Relaxed structures from a DFT study of an O vacancy holding one H in amorphous InGaZnO4 of low density (5.24 g/cm³)

They can include metastable forms and reference structures, such as a clean host or a free molecule. Learned potentials proposed many of the starting structures, and made any amorphous part.

A periodic cell (Ga24HIn24O95Zn24, charge +1), relaxed in r2SCAN:
168
Lattice="13.1051 0 0 0 13.1051 0 0 0 13.1051" pbc="T T T"
Zn 10.697 4.548 0.149
Ga 9.709 7.647 0.144
O 5.712 12.634 0.076
Zn 4.974 1.873 0.171
O 0.27 10.456 0.237
O 5.165 4.061 0.329
O 1.291 5.412 0.332
O 11.456 8.127 0.351
O 9.325 5.891 0.513
Zn 7.567 10.141 0.548
In 2.526 7.097 0.617
O 5.672 9.463 0.586
Ga 4.683 11.062 0.582
Zn 12.447 12.071 0.667
O 3.157 1.385 0.774
O 10.811 0.072 0.938
O 2.871 11.298 0.861
O 6.621 6.64 1.143
O 8.748 8.774 1.23
O 8.143 11.896 1.281
O 6.348 1.998 1.604
O 10.189 3.231 1.626
Ga 0.463 4.314 1.617
O 11.986 5.392 1.784
In 1.499 0.832 1.87
Zn 11.541 1.788 1.895
Ga 8.11 5.966 1.898
Zn 5.489 8.001 1.871
O 1.284 8.225 1.982
Zn 1.415 10.304 1.993
O 0.228 2.528 2.119
Ga 5.596 3.715 2.057
In 12.515 7.44 2.083
In 6.503 13.002 2.196
O 3.777 6.983 2.293
Ga 9.565 12.652 2.299
In 8.367 2.636 2.45
O 5.096 11.452 2.483
O 0.309 12.121 2.474
O 7.255 4.405 2.567
Zn 9.929 9.322 2.575
O 8.287 0.715 3.132
O 1.241 4.966 3.241
O 10.959 0.72 3.438
O 4.393 3.783 3.399
In 10.762 4.676 3.374
O 9.177 6.186 3.376
O 11.386 8.477 3.435
O 10.158 11.186 3.354
Zn 3.185 5.357 3.478
O 2.504 0.621 3.65
O 2.527 10.217 3.612
O 5.566 8.571 3.806
In 3.302 8.354 3.898
In 3.639 12.037 3.919
O 5.417 0.577 4.079
Zn 5.9 10.416 4.054
In 12.192 12.267 4.133
O 7.364 11.596 4.236
O 9.19 3.421 4.286
O 8.722 8.881 4.411
Zn 8.103 4.98 4.693
Ga 8.902 10.714 4.684
Zn 10.446 1.938 4.841
O 11.879 3.381 4.759
Ga 0.44 4.273 4.777
O 11.775 5.978 4.799
In 4.667 2.338 4.939
O 3.325 6.617 4.989
In 10.332 7.523 5.017
Zn 7.033 7.949 4.953
Ga 1.764 1.292 5.204
O 1.898 3.129 5.238
In 7.194 0.342 5.304
O 6.698 6.055 5.411
O 4.498 10.893 5.448
O 0.263 0.386 5.545
O 9.186 0.944 6.016
O 6.673 2.339 6.016
Zn 4.796 5.93 5.974
O 11.588 11.672 5.97
O 3.339 1.016 6.155
O 9.391 5.883 6.159
O 4.297 3.966 6.317
O 8.895 11.032 6.469
O 0.439 4.713 6.618
In 11.293 4.861 6.564
Ga 2.44 3.99 6.884
O 10.492 8.616 6.947
Zn 10.039 12.511 6.899
H 10.199 3.336 7.037
O 7.407 8.353 6.962
O 6.28 12.583 7.027
Ga 4.838 11.422 7.135
Ga 12.867 12.58 7.151
In 8.526 2.553 7.276
In 7.722 6.238 7.398
Ga 8.859 9.442 7.402
Zn 5.68 3.364 7.517
O 2.648 5.558 7.825
O 5.437 6.53 7.836
Ga 2.851 0.88 7.945
O 0.266 10.922 7.867
In 12.208 9.283 7.965
O 7.389 4.207 8.077
O 11.318 0.062 8.191
Zn 0.636 5.943 8.164
Zn 5.667 8.379 8.198
O 1.127 0.246 8.294
O 2.351 2.703 8.281
O 0.546 7.846 8.282
O 5.224 10.172 8.428
O 3.823 12.444 8.362
O 11.489 5.644 8.505
Ga 6.208 0.385 8.598
O 5.032 1.831 8.627
O 7.896 1.096 8.685
O 12.374 2.829 9.031
Ga 4.013 5.929 8.958
O 8.465 10.127 9.046
O 8.64 6.616 9.289
Ga 11.319 1.384 9.405
Zn 1.171 11.693 9.4
Ga 1.022 3.135 9.482
O 9.807 2.576 9.611
Zn 11.038 4.127 9.7
O 4.917 4.491 9.718
O 3.536 7.518 9.777
Zn 6.677 10.433 9.79
O 0.984 4.926 9.928
O 11.164 9.038 9.851
Zn 7.023 4.643 9.969
In 10.75 6.976 9.969
In 1.536 8.064 10.11
Zn 4.184 11.812 10.179
O 6.12 12.433 10.159
Ga 5.084 2.741 10.263
O 6.308 8.453 10.272
Ga 8.308 1.786 10.36
O 0.822 10.05 10.521
Ga 7.681 7.329 10.698
O 6.902 2.865 10.797
In 9.504 10.114 10.78
O 2.361 12.324 10.864
O 1.178 2.249 11.08
O 12.923 7.354 11.145
O 11.491 0.956 11.193
O 10.992 5.283 11.286
O 4.36 1.656 11.459
O 6.97 5.83 11.469
O 9.203 8.055 11.505
In 4.54 8.462 11.483
O 8.479 0.467 11.635
O 4.282 10.532 11.631
In 0.048 5.339 11.722
O 7.656 10.727 11.704
In 12.319 9.344 11.883
Ga 7.006 12.46 11.874
In 2.48 0.924 11.994
O 10.875 11.017 11.97
Ga 12.774 1.896 12.112
O 2.393 8.491 12.144
In 2.082 10.62 12.168
Zn 10.242 12.881 12.183
O 4.341 6.75 12.594
O 12.416 3.559 12.82
Ga 5.77 5.684 12.871
O 0.485 0.53 13.095

A periodic cell (Ga24HIn24O95Zn24, charge +1), relaxed in HSE06:
168
Lattice="13.1051 0 0 0 13.1051 0 0 0 13.1051" pbc="T T T"
Zn 10.693 4.545 0.143
Ga 9.687 7.654 0.134
O 5.723 12.615 0.066
Zn 4.935 1.954 0.178
O 0.272 10.47 0.21
O 1.3 5.402 0.344
O 11.426 8.141 0.335
O 5.139 4.088 0.371
O 9.321 5.897 0.509
Zn 7.568 10.15 0.547
In 2.507 7.111 0.618
O 5.681 9.482 0.609
Ga 4.692 11.064 0.578
Zn 12.474 12.088 0.672
O 3.147 1.368 0.766
O 10.81 0.057 0.932
O 2.882 11.259 0.853
O 6.609 6.625 1.176
O 8.742 8.773 1.228
O 8.128 11.902 1.287
O 6.342 2.018 1.596
O 10.184 3.241 1.625
Ga 0.48 4.341 1.652
O 11.995 5.397 1.795
In 1.496 0.863 1.868
Zn 11.532 1.798 1.885
Ga 8.116 5.961 1.894
Zn 5.479 8.009 1.869
O 1.229 8.225 1.916
In 12.478 7.454 2.049
Zn 1.42 10.279 1.975
O 0.228 2.547 2.087
Ga 5.605 3.725 2.085
In 6.497 13.033 2.173
O 3.744 7.032 2.307
Ga 9.557 12.649 2.286
In 8.376 2.645 2.447
O 5.09 11.496 2.485
O 0.325 12.14 2.475
O 7.269 4.4 2.565
Zn 9.91 9.322 2.587
O 8.29 0.728 3.097
O 1.247 4.957 3.278
O 10.148 11.19 3.344
O 10.963 0.73 3.428
O 4.406 3.801 3.426
In 10.766 4.686 3.378
O 9.183 6.184 3.366
O 11.37 8.456 3.424
Zn 3.183 5.386 3.492
O 2.506 0.619 3.64
O 2.53 10.194 3.61
O 5.582 8.604 3.816
In 3.358 8.376 3.939
In 3.606 12.021 3.889
Zn 5.9 10.462 4.044
O 5.445 0.613 4.07
In 12.203 12.299 4.116
O 9.195 3.43 4.273
O 7.385 11.609 4.258
O 8.738 8.889 4.43
O 11.875 3.391 4.741
Zn 8.119 4.998 4.687
Ga 8.919 10.724 4.693
Zn 10.437 1.946 4.83
Ga 0.428 4.277 4.807
O 11.754 5.978 4.814
In 4.692 2.341 4.946
O 3.352 6.644 5.004
In 10.341 7.529 5.023
Zn 7.044 7.954 4.955
Ga 1.776 1.291 5.197
In 7.19 0.349 5.297
O 1.872 3.126 5.272
O 6.703 6.06 5.413
O 4.486 10.935 5.434
O 0.294 0.362 5.538
O 11.577 11.706 5.929
O 9.17 0.951 6.004
O 6.68 2.339 6.021
Zn 4.805 5.916 5.985
O 3.343 1.036 6.153
O 9.385 5.894 6.16
O 4.306 3.95 6.321
O 8.918 11.018 6.478
O 0.394 4.712 6.635
In 11.277 4.873 6.57
Ga 2.464 3.949 6.899
Zn 10.036 12.525 6.887
H 10.189 3.327 7.036
O 7.422 8.34 6.967
O 10.507 8.606 6.95
O 6.29 12.593 7.023
Ga 4.846 11.437 7.124
Ga 12.852 12.556 7.133
In 8.516 2.549 7.268
In 7.716 6.228 7.39
Ga 8.872 9.43 7.397
Zn 5.69 3.356 7.529
O 2.652 5.514 7.829
O 5.431 6.531 7.838
Ga 2.827 0.85 7.927
O 0.2 10.897 7.874
In 12.212 9.227 7.997
O 7.401 4.207 8.071
O 11.32 0.071 8.175
Zn 0.65 5.927 8.167
Zn 5.687 8.382 8.189
O 1.124 0.197 8.272
O 2.344 2.669 8.29
O 0.565 7.827 8.306
O 5.239 10.178 8.399
O 3.83 12.449 8.352
O 11.44 5.637 8.509
Ga 6.23 0.384 8.597
O 5.069 1.83 8.64
O 7.911 1.107 8.687
O 12.386 2.813 9.049
Ga 4.016 5.918 8.954
O 8.476 10.09 9.048
O 8.583 6.589 9.303
Ga 11.325 1.372 9.405
Zn 1.142 11.669 9.399
Ga 1.028 3.128 9.494
O 9.827 2.564 9.644
Zn 11.061 4.114 9.714
O 4.926 4.482 9.706
O 3.521 7.483 9.794
Zn 6.685 10.431 9.781
O 0.969 4.912 9.938
O 11.161 8.964 9.867
Zn 7.029 4.645 9.975
In 10.672 6.941 9.959
In 1.541 8.053 10.132
Zn 4.187 11.812 10.171
O 6.13 12.43 10.15
Ga 5.104 2.737 10.263
O 6.283 8.456 10.27
Ga 8.32 1.784 10.366
O 0.83 10.035 10.52
Ga 7.638 7.329 10.707
O 6.919 2.868 10.799
In 9.504 10.082 10.774
O 2.363 12.318 10.868
O 1.192 2.234 11.079
O 11.519 0.924 11.182
O 12.994 7.359 11.219
O 10.999 5.309 11.279
O 4.344 1.696 11.468
O 6.934 5.837 11.483
O 9.163 8.045 11.501
In 4.52 8.457 11.47
O 8.483 0.456 11.627
O 4.287 10.521 11.616
In 0.053 5.341 11.731
O 7.672 10.725 11.695
In 12.328 9.333 11.884
O 10.879 10.995 11.919
Ga 7.014 12.45 11.867
In 2.486 0.916 11.989
Ga 12.78 1.894 12.096
O 2.415 8.503 12.147
In 2.09 10.615 12.16
Zn 10.256 12.864 12.17
O 4.344 6.785 12.631
O 12.39 3.558 12.765
Ga 5.753 5.697 12.895
O 0.493 0.549 13.101

A periodic cell (Ga24HIn24O95Zn24, net moment 1 μB), relaxed in r2SCAN:
168
Lattice="13.1051 0 0 0 13.1051 0 0 0 13.1051" pbc="T T T"
O 0.447 0.57 0.039
Zn 4.886 1.874 0.081
Ga 9.663 7.505 0.059
O 0.227 10.451 0.198
O 5.279 3.986 0.335
O 1.259 5.436 0.3
O 11.362 8.104 0.326
Zn 7.429 9.893 0.389
O 9.375 5.724 0.469
O 5.526 9.344 0.493
Ga 4.612 11.033 0.516
Zn 10.702 4.337 0.567
In 2.52 7.105 0.55
Zn 12.444 12.087 0.63
O 3.135 1.279 0.714
O 2.803 11.289 0.827
O 10.766 13.008 0.836
O 7.913 11.685 1.035
O 6.655 6.488 1.128
O 8.677 8.643 1.129
O 6.002 1.804 1.603
In 1.524 0.827 1.846
Ga 0.641 4.561 1.806
Ga 8.135 5.719 1.849
Zn 5.52 7.878 1.824
Ga 9.375 12.44 1.841
O 0.555 2.732 1.924
O 12.053 5.454 1.9
O 1.292 8.252 1.943
Zn 1.405 10.311 1.945
Ga 5.816 3.56 2.042
In 12.498 7.533 2.002
In 6.411 12.979 2.13
O 10.29 3.295 2.215
O 3.766 6.999 2.246
O 5.008 11.412 2.422
Zn 9.817 9.266 2.472
O 0.286 12.151 2.467
Zn 11.966 2.321 2.582
O 8.338 0.613 2.676
O 7.432 4.185 2.675
O 10.087 11.265 3.184
O 4.505 3.828 3.336
O 9.112 6.229 3.345
O 1.382 5.224 3.382
O 11.368 8.6 3.351
Zn 3.37 5.404 3.474
In 10.737 4.886 3.592
O 2.477 10.248 3.604
O 2.433 0.694 3.693
In 9.21 2.072 3.701
O 5.565 8.562 3.725
O 11.132 1.058 3.75
In 3.285 8.386 3.826
In 3.587 12.065 3.899
Zn 5.821 10.408 3.979
In 12.012 12.266 3.963
O 5.272 0.47 4.097
O 7.263 11.637 4.09
O 8.707 9.005 4.299
O 12.236 3.506 4.374
Zn 7.843 4.963 4.487
Ga 8.842 10.844 4.549
In 4.689 2.354 4.804
Ga 0.474 4.669 4.929
O 11.825 6.144 4.89
Zn 7.055 8.009 4.891
O 9.239 3.703 4.98
O 3.35 6.697 4.984
In 10.379 7.779 5.009
Ga 1.744 1.473 5.215
In 6.953 0.195 5.4
O 1.813 3.327 5.421
O 6.648 6.128 5.359
O 4.468 10.921 5.442
Zn 11.769 1.972 5.5
O 0.176 0.652 5.577
O 8.913 0.913 5.692
O 6.603 2.297 5.821
O 11.557 11.809 5.858
Zn 4.767 5.976 6.005
O 3.283 1.175 6.192
O 9.433 6.341 6.192
O 4.403 3.962 6.264
O 8.836 11.172 6.334
Zn 9.984 12.725 6.73
H 10.916 2.066 6.783
O 0.142 4.892 6.763
In 11.175 5.31 6.805
O 7.377 8.451 6.873
O 10.524 8.875 6.903
In 8.71 2.712 6.953
Ga 2.698 3.85 6.987
O 6.189 12.487 7.13
Ga 12.802 12.597 7.116
Ga 4.701 11.378 7.178
In 7.674 6.233 7.294
Ga 8.812 9.585 7.296
Zn 5.773 3.206 7.403
O 0.321 10.935 7.728
O 2.75 5.5 7.771
O 5.438 6.549 7.825
O 10.008 4.072 7.895
O 7.315 4.207 7.935
Ga 2.776 0.86 7.954
In 12.241 9.338 8.034
Zn 5.705 8.396 8.149
Zn 0.887 5.998 8.15
O 11.246 13.019 8.2
O 1.022 0.295 8.267
O 2.39 2.684 8.425
O 0.52 7.836 8.356
O 5.133 10.136 8.443
O 3.601 12.35 8.351
O 8.006 1.207 8.505
Ga 6.35 0.416 8.604
O 5.055 1.765 8.563
Ga 4.069 5.929 8.99
O 8.417 10.19 8.966
O 12.355 2.761 9.076
O 8.502 6.636 9.182
Zn 1.21 11.689 9.307
Ga 11.402 1.231 9.439
Ga 0.958 3.166 9.527
Zn 10.8 3.941 9.649
In 10.581 6.981 9.638
O 4.902 4.471 9.74
Zn 6.612 10.439 9.736
O 3.521 7.48 9.796
O 11.15 9 9.844
Zn 7.031 4.557 9.856
O 0.932 4.977 9.888
O 9.974 2.267 10.127
O 6.135 12.467 10.135
Ga 5.059 2.7 10.19
In 1.56 8.058 10.185
O 6.263 8.418 10.232
Zn 4.187 11.962 10.222
Ga 8.305 1.663 10.313
O 0.798 10.057 10.451
O 6.89 2.766 10.68
Ga 7.6 7.264 10.659
In 9.423 10.034 10.719
O 11.039 5.397 10.847
O 2.306 12.376 10.825
O 11.801 0.609 11.135
O 1.105 2.416 11.202
O 4.26 1.654 11.371
O 6.963 5.731 11.401
O 0.003 7.395 11.382
O 9.142 7.965 11.437
O 8.483 0.281 11.544
In 4.561 8.492 11.511
O 4.246 10.582 11.588
O 7.537 10.58 11.6
In 13.016 5.329 11.688
In 12.265 9.313 11.86
O 10.779 10.891 11.931
Ga 7.019 12.339 11.933
In 2.369 0.977 11.956
Zn 10.311 12.817 12.031
Ga 12.67 1.889 12.147
In 2.03 10.665 12.109
O 2.475 8.569 12.16
O 12.078 3.555 12.627
O 4.352 6.705 12.556
Ga 5.763 5.602 12.817
O 5.623 12.567 13.098

A periodic cell (Ga24HIn24O95Zn24, net moment 1 μB), relaxed in HSE06:
168
Lattice="13.1051 0 0 0 13.1051 0 0 0 13.1051" pbc="T T T"
O 0.44 0.589 0.053
Zn 4.829 1.956 0.091
Ga 9.652 7.51 0.054
O 0.231 10.464 0.172
O 1.266 5.441 0.31
O 11.353 8.097 0.3
O 5.251 4.013 0.363
Zn 7.434 9.917 0.385
O 9.376 5.731 0.468
O 5.535 9.357 0.493
Ga 4.624 11.032 0.506
Zn 10.706 4.338 0.574
In 2.5 7.125 0.559
Zn 12.455 12.096 0.636
O 3.113 1.251 0.704
O 2.819 11.251 0.814
O 10.746 12.966 0.836
O 6.65 6.486 1.138
O 8.682 8.654 1.117
O 7.905 11.677 1.096
O 5.971 1.816 1.597
In 1.511 0.851 1.849
Ga 0.646 4.578 1.816
Ga 8.133 5.714 1.84
Zn 5.507 7.885 1.811
O 12.058 5.463 1.913
O 1.239 8.254 1.892
Zn 1.417 10.292 1.936
Ga 9.363 12.446 1.868
O 0.56 2.749 1.955
In 12.465 7.541 1.983
Ga 5.808 3.567 2.057
In 6.411 13.002 2.096
O 10.29 3.312 2.23
O 3.739 7.05 2.261
O 5.013 11.447 2.415
Zn 9.787 9.276 2.49
O 0.281 12.162 2.474
Zn 11.967 2.358 2.614
O 8.331 0.642 2.672
O 7.422 4.192 2.666
O 10.084 11.279 3.208
O 9.1 6.219 3.336
O 11.346 8.589 3.336
O 4.502 3.84 3.351
O 1.383 5.214 3.403
Zn 3.364 5.437 3.478
In 10.729 4.901 3.596
O 2.505 10.239 3.597
O 2.409 0.673 3.691
In 9.227 2.067 3.713
O 5.59 8.588 3.725
O 11.138 1.065 3.752
In 3.353 8.417 3.873
In 3.59 12.071 3.883
Zn 5.832 10.443 3.958
In 12.006 12.279 3.954
O 5.261 0.485 4.092
O 7.278 11.654 4.119
O 8.714 9.017 4.314
O 12.217 3.523 4.399
Zn 7.841 4.959 4.474
Ga 8.848 10.855 4.572
In 4.697 2.362 4.803
Ga 0.477 4.659 4.942
O 11.793 6.162 4.884
Zn 7.066 8.002 4.896
O 9.233 3.696 4.976
O 3.386 6.724 4.995
In 10.384 7.795 5.013
Ga 1.741 1.468 5.211
In 6.943 0.218 5.382
O 6.656 6.123 5.368
O 4.465 10.936 5.427
Zn 11.778 1.973 5.519
O 1.792 3.318 5.451
O 0.178 0.66 5.597
O 8.9 0.919 5.692
O 6.599 2.303 5.798
O 11.553 11.831 5.839
Zn 4.777 5.957 6.021
O 3.274 1.189 6.191
O 9.425 6.364 6.191
O 4.407 3.946 6.268
O 8.858 11.157 6.355
Zn 9.978 12.732 6.737
H 10.878 2.033 6.793
O 0.116 4.936 6.751
In 11.164 5.344 6.791
O 7.39 8.44 6.88
O 10.543 8.871 6.897
In 8.737 2.717 6.952
Ga 2.717 3.811 7
O 6.197 12.501 7.109
Ga 12.787 12.572 7.115
Ga 4.721 11.384 7.159
In 7.679 6.226 7.29
Ga 8.829 9.568 7.298
Zn 5.798 3.198 7.395
O 0.273 10.906 7.737
O 2.759 5.46 7.781
O 5.438 6.548 7.833
Ga 2.75 0.83 7.937
O 10.034 4.08 7.871
O 7.337 4.206 7.923
In 12.248 9.284 8.049
Zn 5.721 8.395 8.145
Zn 0.905 5.981 8.156
O 11.247 13.016 8.205
O 1.019 0.246 8.258
O 3.621 12.353 8.328
O 2.383 2.648 8.428
O 0.553 7.824 8.369
O 5.15 10.142 8.42
O 8.009 1.216 8.502
Ga 6.36 0.417 8.588
O 5.087 1.771 8.566
Ga 4.073 5.919 8.991
O 8.432 10.148 8.973
O 12.375 2.735 9.074
O 8.475 6.611 9.193
Zn 1.172 11.663 9.317
Ga 11.403 1.223 9.445
Ga 0.969 3.15 9.539
Zn 10.834 3.93 9.622
In 10.546 6.954 9.633
O 4.909 4.463 9.732
Zn 6.629 10.427 9.729
O 3.515 7.452 9.814
O 11.153 8.948 9.847
Zn 7.028 4.558 9.855
O 0.936 4.955 9.9
O 9.977 2.271 10.104
O 6.132 12.457 10.108
Ga 5.071 2.695 10.186
In 1.567 8.05 10.195
O 6.253 8.42 10.24
Zn 4.178 11.92 10.186
Ga 8.313 1.671 10.306
O 0.805 10.037 10.457
O 6.899 2.768 10.68
Ga 7.579 7.261 10.662
In 9.433 10.005 10.715
O 11.067 5.393 10.823
O 2.305 12.359 10.826
O 11.782 0.626 11.15
O 1.11 2.388 11.202
O 4.234 1.698 11.377
O 6.934 5.739 11.408
O 0.039 7.392 11.41
O 9.12 7.955 11.434
O 8.473 0.287 11.532
In 4.553 8.485 11.51
O 4.249 10.564 11.567
O 7.565 10.597 11.594
In 13.028 5.335 11.687
In 2.369 0.954 11.948
In 12.276 9.305 11.859
O 10.797 10.881 11.877
Ga 7.002 12.346 11.88
Zn 10.3 12.8 12.035
Ga 12.672 1.897 12.148
In 2.038 10.651 12.105
O 2.485 8.568 12.157
O 12.093 3.567 12.629
O 4.351 6.732 12.594
Ga 5.751 5.616 12.83
O 5.643 12.546 13.08

A periodic cell (Ga24HIn24O95Zn24, charge -1), relaxed in r2SCAN:
168
Lattice="13.1051 0 0 0 13.1051 0 0 0 13.1051" pbc="T T T"
Zn 5.04 1.857 0.092
Zn 10.641 4.555 0.06
Ga 9.649 7.622 0.133
O 5.745 12.658 0.079
O 0.292 10.411 0.233
O 5.205 4.009 0.295
O 1.293 5.324 0.41
O 11.352 8.218 0.378
O 9.27 5.869 0.526
O 5.65 9.444 0.52
Ga 4.679 11.096 0.544
In 2.464 7.096 0.581
Zn 7.585 10.103 0.567
Zn 12.412 12.004 0.633
O 3.246 1.335 0.691
O 2.864 11.402 0.872
O 10.82 13.097 0.983
O 0.261 2.456 1.183
O 6.554 6.572 1.182
O 8.688 8.689 1.314
O 8.132 11.826 1.341
O 10.189 3.201 1.524
O 6.387 1.982 1.583
O 11.964 5.441 1.611
In 1.588 0.623 1.684
Ga 0.443 4.307 1.829
Ga 8.075 5.952 1.928
Zn 5.489 8.015 1.852
O 1.248 8.254 1.943
Ga 5.626 3.687 2.033
In 12.501 7.451 1.979
Zn 1.416 10.296 1.983
Zn 11.666 1.921 2.108
In 6.504 12.989 2.187
O 3.756 7.089 2.264
Ga 9.575 12.6 2.31
In 8.418 2.598 2.418
O 5.123 11.402 2.453
O 0.277 12.06 2.467
O 7.278 4.358 2.592
Zn 9.877 9.171 2.709
O 8.292 0.688 3.127
In 10.759 4.656 3.229
O 4.355 3.825 3.307
O 1.317 5.189 3.264
O 12.508 3.429 3.425
Zn 3.241 5.458 3.444
O 9.164 6.149 3.403
O 10.17 11.127 3.383
O 2.449 0.638 3.547
O 10.954 0.75 3.48
O 11.365 8.243 3.512
O 2.549 10.261 3.597
O 5.625 8.602 3.786
In 3.371 8.427 3.908
In 3.674 12.088 3.898
O 5.331 0.532 4.008
Zn 5.944 10.449 4.074
In 12.169 12.265 4.129
O 9.313 3.393 4.224
O 7.396 11.623 4.326
O 8.776 8.856 4.5
Ga 0.378 4.422 4.739
Zn 8.091 4.859 4.72
In 4.538 2.362 4.829
Ga 8.929 10.717 4.757
Zn 10.434 1.884 4.987
O 11.704 5.546 4.959
O 3.37 6.7 4.989
Zn 7.049 7.919 4.955
Ga 1.694 1.325 5.1
O 1.865 3.143 5.136
In 10.345 7.329 5.113
In 7.174 0.471 5.27
O 6.661 6.012 5.372
O 4.519 10.927 5.445
O 0.302 0.291 5.518
O 6.52 2.458 5.66
H 11.614 2.693 5.811
Zn 4.756 5.892 5.998
O 11.482 11.767 5.975
O 3.259 1 6.079
O 9.08 0.969 6.106
O 9.309 5.839 6.206
O 4.224 3.965 6.305
O 0.493 4.627 6.613
O 8.935 10.966 6.551
In 11.02 4.453 6.753
Ga 2.367 3.983 6.873
O 7.352 8.34 6.963
Zn 9.939 12.562 6.983
O 6.317 12.672 7.024
O 10.494 8.474 7.078
Ga 4.875 11.505 7.117
Ga 12.776 12.598 7.151
Zn 5.79 3.281 7.289
In 7.588 6.208 7.377
Ga 8.843 9.357 7.425
In 8.934 2.717 7.6
O 0.186 10.914 7.843
Ga 2.749 0.861 7.864
O 2.61 5.538 7.877
O 5.377 6.538 7.851
O 7.284 4.222 8.125
In 12.219 9.237 8.058
Zn 0.53 5.868 8.181
O 11.273 0.098 8.26
O 1.053 0.225 8.278
O 2.331 2.675 8.302
Zn 5.536 8.39 8.261
O 3.798 12.491 8.309
O 0.516 7.782 8.41
O 5.24 10.233 8.408
O 11.514 5.529 8.502
Ga 6.341 0.461 8.604
O 5.166 1.897 8.566
O 8.018 1.162 8.779
Ga 3.971 5.912 9.004
O 12.401 2.814 9.077
O 8.495 10.044 9.086
O 8.511 6.689 9.246
Zn 1.143 11.67 9.366
Ga 11.404 1.358 9.563
Ga 1.038 3.146 9.566
In 10.564 6.944 9.695
O 3.608 7.572 9.785
Zn 6.708 10.451 9.764
O 9.901 2.581 9.897
O 4.828 4.556 9.927
O 11.194 8.928 9.944
Zn 6.931 4.674 9.986
O 0.954 4.944 9.979
Zn 11.214 4.097 10.071
Zn 4.227 11.852 10.118
O 6.19 12.448 10.122
Ga 5.097 2.765 10.203
In 1.632 8.069 10.168
O 6.259 8.51 10.281
Ga 8.329 1.829 10.496
O 0.842 10.045 10.501
Ga 7.615 7.375 10.711
In 9.52 10.099 10.829
O 2.39 12.32 10.762
O 6.898 2.899 10.851
O 1.228 2.321 11.196
O 11.661 0.856 11.303
O 10.96 5.657 11.273
O 4.441 1.583 11.36
O 6.955 5.863 11.484
O 0.214 7.426 11.535
O 9.071 8.119 11.557
In 4.598 8.542 11.607
O 4.336 10.655 11.649
O 8.492 0.47 11.728
O 7.666 10.73 11.727
In 0.045 5.389 11.802
In 2.543 0.921 11.897
In 12.343 9.294 11.896
Ga 7.02 12.455 11.87
O 10.918 11.011 11.957
O 12.023 3.572 12.167
O 2.556 8.644 12.232
In 2.068 10.716 12.158
Zn 10.294 12.903 12.211
Ga 12.874 1.914 12.348
O 4.3 6.725 12.576
O 0.624 0.259 12.945
Ga 5.722 5.66 12.852
